Relaxed surfaces of AgIn3Sb2Te2 (P-4m2)

Miller indices refer to the conventional cell with roughly a = 4.7 Å, c = 13.0 Å. A slab's termination, or an adsorbate's site, needn't be the most stable one. Unless it was free, the lattice is the bulk crystal's, which may come from another functional.

A (001) slab with Ag2In2Te4 beyond the crystal's formula (4 Ag, 8 In, 4 Sb and 8 Te atoms), relaxed in r2SCAN+rVV10:
24
Lattice="6.475 0 0 0 6.475 0 0 0 33.8668" pbc="T T F"
Te 1.39 1.848 8.726
Te 5.085 4.627 8.726
In 3.238 0 8.91
Ag 0 0 10.354
Ag 3.238 3.238 10.354
Te 4.845 1.608 11.987
Te 1.63 4.867 11.987
In 0 3.238 13.644
In 3.238 0 13.668
Sb 1.615 1.622 15.291
Sb 4.86 4.853 15.291
In 0 0 16.933
In 3.238 3.238 16.933
Sb 4.86 1.622 18.576
Sb 1.615 4.853 18.576
In 3.238 0 20.199
In 0 3.238 20.223
Te 1.63 1.608 21.88
Te 4.845 4.867 21.88
Ag 0 0 23.513
Ag 3.238 3.238 23.513
In 3.238 0 24.956
Te 5.085 1.848 25.141
Te 1.39 4.627 25.141

A (114) slab (5 Ag, 15 In, 10 Sb and 10 Te atoms), relaxed in r2SCAN+rVV10:
40
Lattice="6.475 0 0 0 18.3536 0 0 0 23.6678" pbc="T T F"
Sb 5.048 4.66 6.892
Te 4.681 13.709 6.874
Sb 4.922 9.27 6.982
Te 5.002 0.012 7.182
In 3.707 2.404 7.811
In 3.628 6.929 7.773
In 3.477 11.49 7.906
Ag 3.752 16.024 7.928
Ag 5.965 13.881 9.281
In 6.351 4.637 9.428
In 6.302 9.242 9.458
Te 1.493 15.917 9.48
Sb 1.537 2.323 9.56
Sb 1.494 6.945 9.573
Te 1.315 11.655 9.645
In 0.01 18.293 9.578
In 3.209 2.324 11.834
Sb 4.798 4.66 11.818
Ag 3.052 11.501 11.834
Te 4.738 13.737 11.803
In 3.116 16.046 11.788
Sb 4.798 18.342 11.85
In 3.116 6.955 11.879
Te 4.738 9.265 11.865
Te 1.315 11.346 14.023
Sb 1.537 2.324 14.108
In 0.01 4.708 14.09
Sb 1.494 16.057 14.095
In 6.351 0.01 14.24
Te 1.493 7.084 14.188
In 6.302 13.759 14.21
Ag 5.965 9.12 14.387
Ag 3.752 6.977 15.74
In 3.477 11.511 15.762
In 3.707 2.243 15.857
In 3.628 16.072 15.895
Te 5.002 4.635 16.486
Sb 4.922 13.731 16.686
Te 4.681 9.292 16.794
Sb 5.048 18.341 16.776

A (100) slab (3 Ag, 9 In, 6 Sb and 6 Te atoms), relaxed in r2SCAN+rVV10 with the first 8 atoms held:
24
Lattice="4.5785 0 0 0 13.0058 0 0 0 25.8463" pbc="T T F"
Te 0 1.561 11.779
In 2.289 3.231 11.779
Sb 0 8.143 11.779
In 2.289 9.775 11.779
Ag 0 0 14.068
Sb 2.289 4.862 14.068
In 0 6.503 14.068
Te 2.289 11.445 14.068
Te 0 1.421 6.829
Sb 0 8.029 6.911
In 2.289 2.73 7.763
In 2.289 9.362 7.831
Ag 0 0.188 9.358
In 0 6.609 9.377
Sb 2.289 4.905 9.492
Te 2.289 11.55 9.548
Te 0 1.656 16.305
Sb 0 8.177 16.306
In 2.289 9.818 16.419
In 2.289 3.334 16.497
Ag 0 12.464 17.928
In 0 6.056 18.132
Te 2.289 11.244 18.738
Sb 2.289 4.682 18.987

A (312) slab (8 Ag, 24 In, 16 Sb and 16 Te atoms), relaxed in r2SCAN+rVV10 with the first 24 atoms held:
64
Lattice="14.4785 0 0 5.7914 13.3243 0 0 0 25.3713" pbc="T T F"
Ag 7.239 1.573 10.738
In 17.374 8.235 10.738
Te 5.067 3.254 11.105
Sb 15.202 9.994 11.088
In 10.135 5.041 11.449
In 5.791 11.744 11.44
Te 12.307 0.207 11.784
Sb 7.963 6.792 11.801
Ag 2.896 1.888 12.151
In 13.031 8.55 12.151
Te 15.202 3.569 12.518
Sb 10.859 10.309 12.501
In 5.791 5.356 12.862
In 15.926 12.059 12.853
Te 7.963 0.521 13.197
Sb 3.62 7.106 13.214
Ag 13.031 2.203 13.564
In 8.687 8.865 13.564
Te 10.859 3.884 13.932
Sb 6.515 10.623 13.914
In 15.926 5.671 14.275
In 11.583 12.374 14.266
Te 3.62 0.836 14.61
Sb 13.755 7.421 14.627
Te 16.467 12.722 7.287
Sb 6.499 5.865 7.473
In 19.349 11.97 7.482
Te 13.659 2.987 7.931
Sb 9.142 9.595 7.885
Ag 0.588 0.799 8.443
Sb 16.393 6.494 8.687
Te 12.145 12.996 8.767
In 10.945 7.879 8.866
In 14.615 11.761 9.017
Ag 12.107 1.017 9.116
In 7.518 3.966 9.136
In 4.294 5.215 9.058
In 7.161 8.028 9.354
Sb 4.948 9.783 9.533
Te 9.797 2.701 9.865
In 14.804 4.545 9.913
In 10.142 11.328 9.968
Te 8.011 13.197 10.358
Sb 12.473 6.322 10.463
In 4.429 9.131 15.067
Ag 8.91 2.368 15.205
Te 6.624 4.231 15.323
Sb 16.713 10.96 15.353
Ag 4.065 3.288 15.722
In 11.752 5.769 15.837
In 7.222 12.582 15.806
Sb 9.616 7.638 15.925
In 14.116 9.929 15.908
Te 13.921 1.311 16.107
In 11.382 0.227 16.498
In 7.02 6.801 16.475
Te 2.235 4.93 16.799
Sb 12.24 11.699 16.981
In 9.841 10.158 17.095
Ag 14.244 3.974 17.214
Te 9.116 1.069 17.587
Sb 5.452 8.749 17.721
Te 11.868 4.599 18.229
Sb 7.341 10.918 18.156

A (201) slab (5 Ag, 15 In, 10 Sb and 10 Te atoms), relaxed in r2SCAN+rVV10 with the first 16 atoms held:
40
Lattice="4.5785 0 0 0 26.4115 0 0 0 25.4024" pbc="T T F"
Sb 0 20.432 10.596
In 2.289 22.039 10.879
Te 2.289 10.478 11.168
Ag 0 12.015 11.439
Te 0 0.347 11.709
In 2.289 1.991 11.999
Sb 2.289 16.804 12.281
In 0 18.42 12.566
Sb 0 6.83 12.85
In 2.289 8.437 13.133
Te 2.289 23.287 13.423
Ag 0 24.824 13.693
Te 0 13.156 13.964
In 2.289 14.8 14.253
Sb 2.289 3.201 14.536
In 0 4.817 14.82
Te 0 0.886 7.046
Sb 2.289 17.331 7.487
In 2.289 2.114 8.014
Sb 0 7.465 7.974
In 0 18.549 8.513
Te 2.289 23.897 8.84
In 2.289 8.626 9.101
Ag 0 25.348 9.25
Te 0 13.861 9.358
In 2.289 15.529 9.71
Sb 2.289 4.023 10.042
In 0 5.705 10.194
Sb 0 19.639 15.083
Ag 0 10.922 15.396
In 2.289 21.24 15.43
In 2.289 0.703 15.744
Te 2.289 9.544 15.764
In 0 17.183 16.426
Te 0 25.725 16.483
In 2.289 7.04 16.996
Sb 2.289 15.659 16.976
Ag 0 23.212 17.526
Sb 0 5.572 17.581
Te 2.289 22.018 18.086

A (213) slab (6 Ag, 18 In, 12 Sb and 12 Te atoms), relaxed in r2SCAN+rVV10 with the first 18 atoms held:
48
Lattice="10.2379 0 0 -2.0476 14.3835 0 0 0 25.3138" pbc="T T F"
Te 2.048 5.347 10.708
In 1.024 0.14 10.903
Te 9.214 2.086 11.116
In 6.143 11.127 11.375
Sb 4.095 13.047 11.6
In 3.071 7.731 11.847
Sb 1.024 9.643 12.075
Ag 0 4.372 12.3
Te 8.19 6.221 12.559
In 7.167 1.014 12.754
Te 5.119 2.961 12.967
In 2.048 12.001 13.226
Sb 0 13.922 13.451
In -1.024 8.605 13.698
Sb 7.167 10.518 13.927
Ag 6.143 5.247 14.152
Te 4.095 7.096 14.411
In 3.071 1.888 14.606
Te 6.793 0.401 7.352
Sb 1.661 11.415 7.563
Sb 8.785 8.167 7.976
In 6.035 12.425 7.956
In 4.107 10.367 8.223
Te 6.013 4.69 8.586
Te 2.856 1.259 9.104
Ag 7.372 2.42 9.116
In 2.756 13.613 9.064
In 0.328 6.683 9.212
In -0.01 10.207 9.47
Sb 8.192 12.185 9.726
In 7.159 6.775 9.952
Sb 5.116 8.726 10.247
Ag 4.512 3.144 10.265
Te 1.09 3.968 14.868
In 8.285 12.843 15.176
Sb 8.161 0.378 15.348
Ag 1.657 6.625 15.459
In 5.335 9.325 15.72
Sb 3.216 11.257 15.688
In 8.86 3.071 15.791
In 3.578 13.949 16.346
Te -0.286 8.198 16.426
Te 6.88 4.559 16.805
In 0.686 10.845 16.758
Ag 7.377 7.153 17.208
Sb 3.403 0.905 17.331
Sb -0.594 13.139 17.696
Te 6.049 9.211 18.288

A (313) slab (8 Ag, 24 In, 16 Sb and 16 Te atoms), relaxed in r2SCAN+rVV10 with the first 24 atoms held:
64
Lattice="13.7882 0 0 -1.5203 14.3985 0 0 0 25.2285" pbc="T T F"
In -0.754 10.112 10.62
Te 11.46 7.762 10.778
Ag 9.227 12.622 10.97
Te 7.755 10.282 11.162
In 6.94 0.733 11.32
Sb 3.88 12.785 11.49
In 3.093 3.238 11.657
Sb 1.546 0.891 11.824
In 13.035 5.744 11.993
Te 11.46 3.394 12.151
Ag 9.227 8.254 12.343
Te 7.755 5.914 12.535
In 5.42 10.764 12.693
Sb 3.88 8.417 12.863
In 1.573 13.269 13.03
Sb 0.025 10.922 13.197
In 13.035 1.376 13.367
Te 9.94 13.425 13.524
Ag 9.227 3.886 13.717
Te 7.755 1.547 13.909
In 5.42 6.396 14.066
Sb 3.88 4.049 14.236
In 1.573 8.902 14.403
Sb 0.025 6.554 14.57
Sb 5.372 11.489 7.316
Sb 1.281 13.617 7.396
Te 13.023 1.875 7.858
Te 8.95 4.473 8.084
In -0.413 4.73 8.149
In 4.201 1.209 8.479
Sb 5.053 6.842 8.488
Ag 11.012 6.024 8.746
Sb 1.341 9.48 8.798
In 6.063 9.323 8.925
In 2.923 11.801 8.959
In 7.012 12.686 9.121
Te 11.362 11.993 9.296
In -0.826 14.344 9.268
Ag 10.974 3.062 9.359
In 7.036 5.411 9.833
Te 9.483 0.647 10.08
Sb 5.501 2.881 10.171
In 2.921 7.665 10.26
Sb 1.519 5.191 10.377
Te 9.661 9.388 14.935
In 11.651 11.514 14.861
In 11.259 7.19 15.23
Ag 7.764 13.992 15.151
In 5.556 2.195 15.431
Te 6.074 11.631 15.354
Sb 2.325 14.316 15.598
Ag 7.058 9.12 15.904
Sb 0.065 2.278 15.956
In 3.367 11.805 16.184
Te 9.788 5.063 16.3
In 11.125 2.63 16.487
In 1.965 4.934 16.536
In -0.31 14.148 16.58
Te 5.666 7.012 16.779
Ag 7.122 4.778 17.035
Sb 1.548 9.948 17.142
Sb -0.868 11.555 17.454
Te 9.309 0.876 17.676
Te 6.889 2.272 17.986

A (211) slab (6 Ag, 18 In, 12 Sb and 12 Te atoms), relaxed in r2SCAN+rVV10 with the first 18 atoms held:
48
Lattice="10.2379 0 0 -4.0952 13.166 0 0 0 26.2887" pbc="T T F"
Sb -1.024 6.077 10.998
In -3.071 11.089 11.245
Sb 2.048 9.477 11.499
Ag 4.095 1.274 11.754
Te 5.119 12.898 11.997
In 7.167 4.624 12.263
Te 2.048 2.975 12.523
In 0 8.016 12.766
Sb 5.119 6.395 13.021
In 3.071 11.408 13.268
Sb -2.048 9.796 13.522
Ag 0 1.592 13.777
Te 5.119 0.05 14.02
In 3.071 4.943 14.286
Te 8.19 3.294 14.545
In 6.143 8.334 14.788
Sb 1.024 6.714 15.043
In -1.024 11.726 15.291
Sb 0.774 8.074 7.524
In 5.739 11.988 7.702
Te 2.839 12.452 7.775
Te -0.146 2.686 8.42
Ag 1.592 0.703 8.64
Sb 2.751 6.178 8.622
In 3.805 2.808 8.709
In -1.607 8.006 9.047
In 1.299 10.498 8.984
Sb 6.116 9.29 9.296
Ag 8.259 0.943 9.606
Te -0.822 12.339 10.06
In 1.106 4.448 10.201
Te 6.224 2.65 10.574
In 4.104 7.682 10.651
Sb 3.999 9.969 15.585
Ag 6.501 1.578 15.905
Te 0.978 0.418 16.185
In -1.074 5.3 16.255
Te 4.193 3.391 16.413
In 4.686 12.371 16.781
In 1.795 8.705 16.932
Ag 1.637 2.87 17.23
Sb 6.934 6.901 17.156
In 4.359 5.829 17.73
In -1.675 9.148 17.738
Sb 0.374 11.107 17.823
Te 6.717 0.161 18.257
Te 0.338 4.728 18.718
Sb 2.188 6.834 19.173

A (110) slab (6 Ag, 18 In, 12 Sb and 12 Te atoms), relaxed in r2SCAN+rVV10:
48
Lattice="6.475 0 0 0 13.0058 0 0 0 33.825" pbc="T T F"
Sb 4.149 8.775 7.176
Te 2.127 10.761 7.446
In 6.328 9.643 8.876
In 5.286 1.492 9.216
In 3.594 6.98 9.284
Ag 2.838 12.407 9.523
Sb 5.108 4.772 10.123
Te 1.829 1.846 10.171
Sb 1.452 8.11 10.647
Te 5.091 11.408 10.761
Ag 0.436 0.261 11.929
In 3.401 3.423 11.958
In 6.372 6.306 12.131
In 3.18 9.779 12.165
Te 4.99 1.612 13.53
Sb 1.679 4.817 13.707
Sb 4.848 8.099 13.703
Te 1.682 11.54 13.758
Ag 3.422 0.129 15.251
In 0.065 3.168 15.307
In 3.224 6.507 15.345
In 0.023 9.782 15.26
Te 1.703 1.521 16.925
Sb 4.873 4.817 16.889
Sb 1.636 8.189 16.936
Te 4.94 11.485 16.9
In 6.462 6.499 18.48
In 3.303 9.837 18.518
In 3.26 3.224 18.565
Ag 0.185 12.877 18.574
Te 4.92 1.466 20.068
Sb 1.611 4.907 20.122
Sb 4.916 8.189 20.118
Te 1.753 11.394 20.295
In 6.418 3.227 21.66
In 3.135 6.7 21.694
In 0.163 9.583 21.867
Ag 3.674 12.745 21.896
Te 1.853 1.597 23.064
Sb 4.689 4.895 23.178
Sb 1.87 8.233 23.702
Te 5.066 11.16 23.654
Ag 6.075 0.598 24.302
In 0.356 6.026 24.541
In 2.048 11.514 24.609
In 3.09 3.363 24.949
Te 5.365 2.244 26.379
Sb 0.911 4.23 26.649

A (311) slab (8 Ag, 24 In, 16 Sb and 16 Te atoms), relaxed in r2SCAN+rVV10 with the first 24 atoms held:
64
Lattice="13.7882 0 0 4.561 13.7414 0 0 0 25.7302" pbc="T T F"
In 7.654 3.562 10.797
Te 4.513 9.943 10.97
In 13.021 9.408 11.159
Sb 5.347 2.039 11.335
Ag 13.788 1.526 11.517
Sb 10.722 7.883 11.698
In 5.328 7.385 11.874
Te 16.116 13.72 12.064
In 10.695 13.231 12.236
Te 2.993 5.871 12.409
In 11.501 5.336 12.598
Sb 8.387 11.709 12.774
Ag 16.829 11.195 12.956
Sb 9.202 3.811 13.137
In 3.807 3.313 13.313
Te 14.596 9.648 13.503
In 9.175 9.159 13.675
Te 1.473 1.8 13.848
In 9.981 1.264 14.037
Sb 6.867 7.637 14.213
Ag 15.309 7.123 14.395
Sb 12.242 13.48 14.576
In 6.848 12.982 14.752
Te 13.076 5.576 14.942
Te 15.611 11.931 7.561
Sb 11.461 6.867 7.661
Te 2.658 4.36 7.818
Sb 8.099 10.001 8.082
Ag 17.862 13.052 8.237
In 4.013 6.998 8.396
Sb 9.079 2.468 8.539
Ag 16.734 9.694 8.708
In 11.117 4.36 8.879
Te 13.884 7.967 8.851
In 10.401 11.114 8.912
In 3.431 2.28 9.334
In 9.148 7.589 9.357
In 10.254 0.078 9.52
Te 1.592 0.162 9.601
Sb 6.709 6.076 9.698
Ag 15.297 5.802 10.01
Sb 12.489 12.107 10.344
In 6.987 11.241 10.392
Te 13.192 4.078 10.743
In 7.723 5.151 15.189
Te 4.622 11.308 15.302
In 13.113 10.982 15.472
Sb 5.398 3.556 15.67
Ag 13.961 3.097 16.013
Sb 10.818 9.487 15.976
In 10.946 6.735 16.376
In 5.437 8.709 16.367
Te 11.276 1.688 16.488
Ag 16.445 12.723 16.491
In 5.932 0.869 16.61
Te 2.893 7.557 16.847
In 3.256 4.811 17.068
In 8.653 10.538 17.395
Sb 8.068 13.304 17.359
In 8.735 0.535 17.605
Sb 8.72 5.855 17.795
Te 14.343 11.563 17.892
Te 1.577 3.203 18.344
Sb 7.317 8.311 18.501

A (112) slab (4 Ag, 12 In, 8 Sb and 8 Te atoms), relaxed in r2SCAN+rVV10 with the first 14 atoms held:
32
Lattice="6.475 0 0 0 14.5285 0 0 0 27.4512" pbc="T T F"
In 0 2.936 11.557
Ag 3.238 10.2 11.557
Sb 1.619 0.746 12.275
Te 4.856 8.081 12.31
In 3.238 5.865 13.015
In 0 13.092 12.996
Sb 4.856 3.683 13.737
Te 1.619 10.876 13.701
In 3.238 1.493 14.455
Ag 0 8.757 14.455
Te 1.619 6.638 15.208
Sb 4.856 13.831 15.173
In 0 4.422 15.913
In 3.238 11.649 15.895
Te 2.33 13.523 7.814
In 0.152 0.16 8.93
Sb 4.942 2.315 9.206
Te 1.749 9.393 9.295
Ag 0.682 11.892 9.353
In 3.45 0.165 10.224
Sb 1.885 4.921 10.675
In 0.554 7.372 10.696
Te 4.91 12.304 10.807
Sb 1.599 2.177 16.647
Ag 3.829 7.27 16.719
Te 5.04 9.692 16.722
In 0.088 14.385 17.377
Sb 1.327 11.901 18.075
In 3.83 2.771 18.225
Te 5.059 5.253 18.199
In 3.25 13.601 18.957
Sb 5.18 0.846 19.748
